Relaxed structures: Fm-3m Al(100) on R-3c FeBO3(10-14)

13 cells of Al(100) on 3 of FeBO3(10-14), with [01-2] along [3-2-1-1]; the film is strained by +0.8% and −4.3% in the plane and +2.1% along its normal. The learned potential PET-MAD placed the film on the substrate, for up to three pairs of terminations. DFT then relaxed up to 6 Å on each side of the interface, with the rest of the substrate held and the rest of the film rigid, and the same atoms of each slab alone.

The interface (Al78B42Fe42O126), relaxed in r2SCAN+rVV10:
288
Lattice="4.6139 7.1662 0 -9.2278 7.1662 0 0 0 43.2" pbc="T T F"
O -3.116 4.487 6.911
O 1.498 4.487 6.911
O -6.114 8.069 6.911
O -1.5 8.069 6.911
O 3.114 8.069 6.911
O -3.116 11.654 6.911
B -2.229 1.812 7.588
O 0.984 1.831 7.559
O -5.599 5.415 7.559
B -2.385 5.394 7.588
O -0.985 5.415 7.559
B 2.229 5.394 7.588
B -6.843 8.978 7.588
O -3.63 8.997 7.559
B -2.229 8.978 7.588
O 0.984 8.997 7.559
O -5.599 12.581 7.559
B -2.385 12.56 7.588
Fe -4.528 3.65 7.799
Fe 0.086 3.65 7.799
Fe -4.702 7.233 7.8
Fe -0.088 7.233 7.8
Fe 4.526 7.233 7.8
Fe -4.528 10.816 7.799
O -1.568 2.764 8.419
O -7.66 6.347 8.419
O -3.046 6.347 8.419
O 1.568 6.347 8.419
O -6.181 9.93 8.419
O -1.567 9.93 8.419
O -3.908 3.928 9.597
O 0.706 3.928 9.597
O -5.319 7.511 9.598
O -0.705 7.511 9.598
O 3.909 7.511 9.598
O -3.907 11.095 9.597
B 0.002 1.262 10.345
Fe -2.282 3.045 10.293
O -5.993 4.849 10.293
B -4.617 4.843 10.345
O -1.379 4.849 10.293
B -0.003 4.843 10.345
Fe -6.947 6.627 10.292
Fe -2.333 6.627 10.292
Fe 2.28 6.627 10.292
O -7.85 8.432 10.292
B -4.612 8.428 10.345
O -3.236 8.432 10.292
B 0.002 8.428 10.345
O 1.378 8.432 10.292
Fe -6.896 10.211 10.293
Fe -2.282 10.211 10.293
O -5.993 12.015 10.293
B -4.617 12.01 10.345
O -0.691 2.167 11.114
O -3.924 5.749 11.113
O 0.69 5.749 11.113
O -5.305 9.333 11.114
O -0.691 9.333 11.114
O -3.924 12.915 11.113
O -2.996 3.354 12.142
O 1.617 3.354 12.142
O -6.231 6.937 12.142
O -1.617 6.937 12.142
O 2.996 6.937 12.142
O -2.996 10.52 12.142
Fe 0 2.45 12.941
B -2.307 4.242 12.941
O -0.928 4.242 12.941
B 2.307 4.242 12.941
Fe -4.614 6.033 12.941
Fe 0 6.033 12.941
O -8.3 7.825 12.941
B -6.921 7.825 12.941
O -3.686 7.825 12.941
B -2.307 7.825 12.941
O 0.928 7.825 12.941
B 2.307 7.825 12.941
Fe -4.614 9.616 12.941
Fe 0 9.616 12.941
O -5.542 11.408 12.941
B -2.307 11.408 12.941
O -0.928 11.408 12.941
Fe -4.614 13.199 12.941
O -1.618 1.546 13.74
O -2.996 5.129 13.74
O 1.617 5.129 13.74
O -6.231 8.713 13.74
O -1.617 8.713 13.74
O -2.996 12.296 13.74
O 0.689 2.741 14.815
O -5.303 6.324 14.815
O -0.689 6.324 14.815
O 3.925 6.324 14.815
O -3.925 9.908 14.815
O 0.689 9.908 14.815
B 0 0.046 15.614
Fe -2.307 1.837 15.614
B -4.614 3.629 15.614
O -1.379 3.629 15.614
B 0 3.629 15.614
Fe -6.921 5.421 15.614
Fe -2.307 5.421 15.614
Fe 2.307 5.421 15.614
O -7.849 7.212 15.614
B -4.614 7.212 15.614
O -3.235 7.212 15.614
B 0 7.212 15.614
O 1.379 7.212 15.614
Fe -6.921 9.004 15.614
Fe -2.307 9.004 15.614
O -5.993 10.795 15.614
B -4.614 10.795 15.614
O -1.379 10.795 15.614
O -0.689 0.934 16.412
O -3.925 4.517 16.412
O 0.689 4.517 16.412
O -5.303 8.1 16.412
O -0.689 8.1 16.412
O -3.925 11.683 16.412
O -6.231 5.712 17.487
O -1.617 5.712 17.487
O 2.996 5.712 17.487
O -7.61 9.295 17.487
O -2.996 9.295 17.487
O 1.617 9.295 17.487
Fe 0 1.225 18.286
B -2.307 3.017 18.286
O -0.928 3.017 18.286
Fe -4.614 4.808 18.286
Fe 0 4.808 18.286
O -8.3 6.6 18.286
B -6.921 6.6 18.286
O -3.686 6.6 18.286
B -2.307 6.6 18.286
O 0.928 6.6 18.286
B 2.307 6.6 18.286
Fe -4.614 8.391 18.286
Fe 0 8.391 18.286
B -6.921 10.183 18.286
O -5.542 10.183 18.286
B -2.307 10.183 18.286
O -0.928 10.183 18.286
Fe -4.614 11.974 18.286
O -2.996 3.904 19.084
O 1.618 3.904 19.084
O -6.231 7.487 19.084
O -1.618 7.487 19.084
O 2.996 7.488 19.084
O -2.996 11.071 19.084
O 0.684 1.52 20.179
O -5.303 5.101 20.159
O -0.689 5.088 20.167
O -3.931 8.668 20.16
O 0.696 8.692 20.18
O -5.31 12.256 20.171
Fe -6.916 7.777 20.948
Fe -2.312 7.781 20.942
Fe 2.325 7.807 20.945
Fe -2.313 11.365 20.934
O -1.363 2.419 21.018
B 0.015 2.418 20.985
Fe -2.316 4.194 20.976
Fe 2.291 4.191 20.959
B -4.636 5.982 20.981
O -3.26 5.968 21.047
B -0.01 5.988 20.951
O 1.363 5.994 21.023
O -5.973 9.568 21.004
B -4.598 9.566 20.963
O -1.363 9.577 20.988
B 0.013 9.588 20.976
B -4.641 13.157 20.966
O -3.265 13.159 20.998
O -0.719 6.883 21.717
O -3.878 10.434 21.747
O -3.9 3.296 21.777
O 0.715 3.296 21.772
O -5.347 6.849 21.772
O 3.878 6.87 21.754
O -1.655 11.672 22.833
O -2.926 8.006 22.857
O -7.563 8.059 22.884
O -6.274 11.641 22.906
O -1.692 4.513 22.96
O 1.684 8.132 22.957
Fe 0.09 7.154 23.501
Fe -9.165 7.13 23.585
Fe -4.606 7.163 23.635
B -2.258 8.89 23.642
Fe -4.653 10.701 23.586
Fe -0.084 10.743 23.625
Fe 0.035 3.575 23.691
B 2.3 5.343 23.713
B -6.869 8.885 23.703
O -0.888 8.968 23.709
O -3.736 12.48 23.74
B -2.368 12.47 23.658
O -0.848 1.795 23.798
B -2.225 5.376 23.832
O 0.93 5.355 23.825
B 2.419 8.837 23.836
O -5.501 8.912 23.75
O -3.593 5.311 24.223
O 2.998 6.225 24.534
O -1.489 6.332 24.516
O -3.002 9.69 24.505
O -6.319 6.102 24.58
O -7.532 9.697 24.613
O -2.828 2.29 24.966
Al -1.623 3.083 26.248
Al -3.659 5.42 26.151
Al -7.2 6.045 26.192
Al -1.334 6.937 26.232
Al 2.617 6.381 26.297
Al 0.716 8.608 26.267
Al -3.019 9.32 26.263
Al -6.911 9.87 26.299
Al 0.177 0.875 26.512
Al 0.417 4.756 26.477
Al -4.746 11.466 26.538
Al -5.053 7.703 26.576
Al -0.887 10.843 26.598
Al -1.51 5.094 28.347
Al 2.768 8.378 28.346
Al 0.322 2.861 28.437
Al -3.54 3.395 28.398
Al 2.446 4.542 28.444
Al -5.34 5.671 28.44
Al 0.657 6.73 28.407
Al -3.182 7.29 28.441
Al -7.11 7.859 28.42
Al -1.087 8.905 28.439
Al -2.84 11.176 28.448
Al -4.976 9.547 28.5
Al -4.638 13.361 28.487
Al -1.622 3.153 30.449
Al -3.409 5.356 30.431
Al 2.627 6.477 30.438
Al 0.146 0.966 30.476
Al 0.49 4.827 30.455
Al -7.295 5.925 30.455
Al -1.265 6.984 30.463
Al -5.161 7.576 30.484
Al 0.857 8.669 30.458
Al -3.035 9.23 30.451
Al -6.95 9.787 30.457
Al -0.909 10.861 30.476
Al -4.827 11.442 30.511
Al 0.327 2.885 32.499
Al -3.577 3.436 32.499
Al 2.456 4.539 32.499
Al -1.448 5.09 32.499
Al -5.352 5.641 32.499
Al 0.682 6.744 32.499
Al -3.222 7.295 32.499
Al -7.126 7.846 32.499
Al 2.811 8.398 32.499
Al -1.093 8.949 32.499
Al -4.997 9.5 32.499
Al -2.867 11.154 32.499
Al -4.642 13.359 32.499
Al 0.147 0.956 34.544
Al -1.628 3.16 34.544
Al 0.502 4.814 34.544
Al -3.402 5.365 34.544
Al -7.307 5.917 34.544
Al 2.631 6.468 34.544
Al -1.273 7.019 34.544
Al -5.177 7.571 34.544
Al 0.856 8.673 34.544
Al -3.048 9.224 34.544
Al -6.952 9.775 34.544
Al -0.918 10.878 34.544
Al -4.822 11.429 34.544
Al 0.327 2.883 36.6
Al -3.577 3.434 36.6
Al 2.456 4.537 36.6
Al -1.448 5.088 36.6
Al -5.352 5.639 36.6
Al 0.682 6.742 36.6
Al -3.222 7.293 36.6
Al -7.127 7.844 36.6
Al 2.811 8.396 36.6
Al -1.093 8.947 36.6
Al -4.997 9.498 36.6
Al -2.868 11.152 36.6
Al -4.642 13.357 36.6

The strained slab of Fm-3m Al(100) alone (Al78), relaxed in r2SCAN+rVV10:
78
Lattice="4.6139 7.1662 0 -9.2278 7.1662 0 0 0 24" pbc="T T F"
Al 0.135 0.787 6.898
Al -1.64 2.992 6.898
Al 0.49 4.646 6.898
Al -3.414 5.197 6.898
Al -7.318 5.748 6.898
Al 2.619 6.3 6.898
Al -1.285 6.851 6.898
Al -5.189 7.402 6.898
Al 0.845 8.505 6.898
Al -3.059 9.056 6.898
Al -6.963 9.607 6.898
Al -0.93 10.71 6.898
Al -4.834 11.261 6.898
Al 0.312 2.717 8.974
Al -3.592 3.268 8.974
Al 2.442 4.37 8.974
Al -1.462 4.922 8.974
Al -5.366 5.473 8.974
Al 0.667 6.575 8.974
Al -3.237 7.127 8.974
Al -7.141 7.678 8.974
Al 2.797 8.229 8.974
Al -1.107 8.78 8.974
Al -5.011 9.332 8.974
Al -2.882 10.985 8.974
Al -4.656 13.19 8.974
Al 0.135 0.787 10.991
Al -1.64 2.992 10.991
Al 0.49 4.646 10.991
Al -3.414 5.197 10.991
Al -7.318 5.748 10.991
Al 2.619 6.3 10.991
Al -1.285 6.851 10.991
Al -5.189 7.402 10.991
Al 0.845 8.505 10.991
Al -3.059 9.056 10.991
Al -6.963 9.607 10.991
Al -0.93 10.71 10.991
Al -4.834 11.261 10.991
Al 0.313 2.717 13.019
Al -3.591 3.268 13.019
Al 2.442 4.37 13.019
Al -1.462 4.922 13.019
Al -5.366 5.473 13.019
Al 0.668 6.575 13.019
Al -3.236 7.127 13.019
Al -7.141 7.678 13.019
Al 2.797 8.229 13.019
Al -1.107 8.78 13.019
Al -5.011 9.332 13.019
Al -2.881 10.986 13.019
Al -4.656 13.191 13.019
Al 0.132 0.787 15.064
Al -1.642 2.992 15.064
Al 0.487 4.646 15.064
Al -3.417 5.197 15.064
Al -7.321 5.748 15.064
Al 2.617 6.3 15.064
Al -1.287 6.851 15.064
Al -5.191 7.402 15.064
Al 0.842 8.505 15.064
Al -3.062 9.056 15.064
Al -6.966 9.607 15.064
Al -0.932 10.71 15.064
Al -4.836 11.261 15.064
Al 0.312 2.715 17.12
Al -3.591 3.266 17.12
Al 2.442 4.369 17.12
Al -1.462 4.92 17.12
Al -5.366 5.471 17.12
Al 0.667 6.574 17.12
Al -3.237 7.125 17.12
Al -7.141 7.676 17.12
Al 2.797 8.227 17.12
Al -1.107 8.779 17.12
Al -5.011 9.33 17.12
Al -2.882 10.984 17.12
Al -4.656 13.189 17.12
